Relaxed crystal structures

NaCu4As2 (R-3m), relaxed in r2SCAN+rVV10:
{"group": "R-3m", "cell": {"a": 4.049, "c": 23.49}, "sites": [["Na", "3a", 0, 0, 0], ["Cu", "6c", 0, 0, 0.1442], ["Cu", "6c", 0, 0, 0.4415], ["As", "6c", 0, 0, 0.2492]]}

Li4YbAs2 (R-3m), relaxed in r2SCAN+rVV10:
{"group": "R-3m", "cell": {"a": 4.291, "c": 22.774}, "sites": [["Yb", "3a", 0, 0, 0], ["Li", "6c", 0, 0, 0.1376], ["Li", "6c", 0, 0, 0.4237], ["As", "6c", 0, 0, 0.2528]]}

Li4CaAs2 (R-3m), relaxed in r2SCAN+rVV10:
{"group": "R-3m", "cell": {"a": 4.328, "c": 22.984}, "sites": [["Ca", "3a", 0, 0, 0], ["Li", "6c", 0, 0, 0.1367], ["Li", "6c", 0, 0, 0.4233], ["As", "6c", 0, 0, 0.2507]]}

Zr3Be4As (R-3m), relaxed in r2SCAN+rVV10:
{"group": "R-3m", "cell": {"a": 3.866, "c": 27.993}, "sites": [["As", "3a", 0, 0, 0], ["Zr", "3b", 0, 0, 0.5], ["Zr", "6c", 0, 0, 0.3868], ["Be", "6c", 0, 0, 0.1145], ["Be", "6c", 0, 0, 0.2188]]}

Li3Lu2As3 (R-3m), relaxed in r2SCAN+rVV10:
{"group": "R-3m", "cell": {"a": 4.11, "c": 29.628}, "sites": [["Li", "3a", 0, 0, 0], ["Li", "6c", 0, 0, 0.3669], ["Lu", "6c", 0, 0, 0.1126], ["As", "3b", 0, 0, 0.5], ["As", "6c", 0, 0, 0.2765]]}

CaBe4SiAs2 (R-3m), relaxed in r2SCAN+rVV10:
{"group": "R-3m", "cell": {"a": 3.813, "c": 29.524}, "sites": [["Ca", "3a", 0, 0, 0], ["Be", "6c", 0, 0, 0.421], ["Be", "6c", 0, 0, 0.1911], ["Si", "3b", 0, 0, 0.5], ["As", "6c", 0, 0, 0.2687]]}

Li4YbAs2 (R-3m), relaxed in PBEsol:
{"group": "R-3m", "cell": {"a": 4.273, "c": 22.574}, "sites": [["Yb", "3a", 0, 0, 0], ["Li", "6c", 0, 0, 0.1378], ["Li", "6c", 0, 0, 0.4245], ["As", "6c", 0, 0, 0.2539]]}

Li4LuAs2 (R-3m), relaxed in r2SCAN+rVV10:
{"group": "R-3m", "cell": {"a": 4.164, "c": 22.632}, "sites": [["Lu", "3a", 0, 0, 0], ["Li", "6c", 0, 0, 0.1405], ["Li", "6c", 0, 0, 0.4272], ["As", "6c", 0, 0, 0.2579]]}

Li4GdAs2 (R-3m), relaxed in r2SCAN+rVV10:
{"group": "R-3m", "cell": {"a": 4.226, "c": 23.144}, "sites": [["Gd", "3a", 0, 0, 0], ["Li", "6c", 0, 0, 0.1396], ["Li", "6c", 0, 0, 0.4287], ["As", "6c", 0, 0, 0.2543]]}

Li2LuBe2As3 (R-3m), relaxed in r2SCAN+rVV10:
{"group": "R-3m", "cell": {"a": 3.979, "c": 28.812}, "sites": [["Lu", "3a", 0, 0, 0], ["Be", "6c", 0, 0, 0.4227], ["Li", "6c", 0, 0, 0.1903], ["As", "3b", 0, 0, 0.5], ["As", "6c", 0, 0, 0.2751]]}
